Relaxed structures: Ir(111) on MgWO4(010) (wolframite structure)

The metal film is strained to fit the substrate, and the learned potential PET-MAD placed it. DFT then relaxed the substrate's upper half and the film's two nearest planes, with the rest of the film rigid.

The substrate's slab alone (12 Mg, 48 O and 12 W atoms), relaxed in r2SCAN+rVV10:
72
Lattice="-4.9106 0 0 0.1146 -14.0048 0 0 0 29.8104" pbc="T T F"
O -1.988 -12.786 5.506
O -0.251 -10.532 5.5
O -2.027 -8.118 5.506
O -0.289 -5.864 5.5
O -2.065 -3.45 5.506
O -0.328 -1.196 5.5
Mg -3.555 -13.993 6.029
Mg -3.593 -9.325 6.029
Mg -3.631 -4.656 6.029
W -1.121 -11.654 6.571
W -1.159 -6.986 6.571
W -1.197 -2.318 6.571
O -4.522 -12.694 7.076
O -2.636 -10.632 7.076
O -4.56 -8.025 7.076
O -2.674 -5.964 7.076
O -4.599 -3.357 7.076
O -2.712 -1.295 7.076
O -2.054 -12.688 8.265
O -0.205 -10.649 8.261
O -2.093 -8.019 8.265
O -0.244 -5.981 8.261
O -2.131 -3.351 8.265
O -0.282 -1.312 8.261
W -3.584 -11.673 8.715
W -3.622 -7.005 8.715
W -3.661 -2.337 8.715
Mg -1.151 -9.337 9.537
Mg -1.189 -4.668 9.537
Mg -1.228 0 9.537
O -4.32 -12.871 9.819
O -2.855 -10.47 9.819
O -4.358 -8.203 9.819
O -2.893 -5.802 9.819
O -4.396 -3.535 9.819
O -2.931 -1.134 9.819
O -1.865 -12.871 11.195
O -0.4 -10.47 11.195
O -1.903 -8.203 11.195
O -0.438 -5.802 11.195
O -1.941 -3.535 11.195
O -0.476 -1.133 11.195
Mg -3.607 -9.337 11.476
Mg -3.645 -4.668 11.476
Mg -3.683 0 11.476
W -1.133 -11.669 12.298
W -1.171 -7.001 12.298
W -1.209 -2.333 12.298
O -4.512 -12.692 12.75
O -2.663 -10.652 12.748
O -4.55 -8.023 12.75
O -2.701 -5.984 12.748
O -4.589 -3.355 12.75
O -2.739 -1.316 12.748
O -2.079 -12.705 13.937
O -0.191 -10.645 13.936
O -2.118 -8.037 13.937
O -0.229 -5.976 13.936
O -2.156 -3.369 13.937
O -0.267 -1.308 13.936
W -3.592 -11.679 14.442
W -3.63 -7.011 14.442
W -3.668 -2.343 14.442
Mg -1.157 -9.343 14.98
Mg -1.195 -4.675 14.98
Mg -1.233 -0.006 14.98
O -4.461 -12.803 15.508
O -2.724 -10.55 15.505
O -4.499 -8.135 15.508
O -2.762 -5.882 15.505
O -4.538 -3.467 15.508
O -2.8 -1.213 15.505

The strained film alone (40 Ir atoms), relaxed in r2SCAN+rVV10:
40
Lattice="-4.9106 0 0 0.1146 -14.0048 0 0 0 29.8104" pbc="T T F"
Ir -1.679 -12.953 17.946
Ir -4.146 -11.553 17.946
Ir -1.702 -10.152 17.946
Ir -4.169 -8.752 17.946
Ir -1.725 -7.351 17.946
Ir -4.192 -5.951 17.946
Ir -1.748 -4.551 17.946
Ir -4.215 -3.15 17.946
Ir -1.771 -1.75 17.946
Ir -4.238 -0.349 17.946
Ir -3.314 -12.95 20.066
Ir -0.87 -11.549 20.066
Ir -3.337 -10.149 20.066
Ir -0.893 -8.748 20.066
Ir -3.36 -7.348 20.066
Ir -0.916 -5.947 20.066
Ir -3.383 -4.547 20.066
Ir -0.939 -3.146 20.066
Ir -3.406 -1.746 20.066
Ir -0.962 -0.345 20.066
Ir -0.033 -12.944 22.188
Ir -2.5 -11.544 22.188
Ir -0.056 -10.143 22.188
Ir -2.523 -8.743 22.188
Ir -0.079 -7.342 22.188
Ir -2.546 -5.942 22.188
Ir -0.102 -4.541 22.188
Ir -2.569 -3.141 22.188
Ir -0.125 -1.741 22.188
Ir -2.592 -0.34 22.188
Ir -1.67 -12.944 24.402
Ir -4.137 -11.544 24.402
Ir -1.693 -10.143 24.402
Ir -4.16 -8.743 24.402
Ir -1.716 -7.342 24.402
Ir -4.183 -5.942 24.402
Ir -1.739 -4.541 24.402
Ir -4.205 -3.141 24.402
Ir -1.762 -1.74 24.402
Ir -4.228 -0.34 24.402
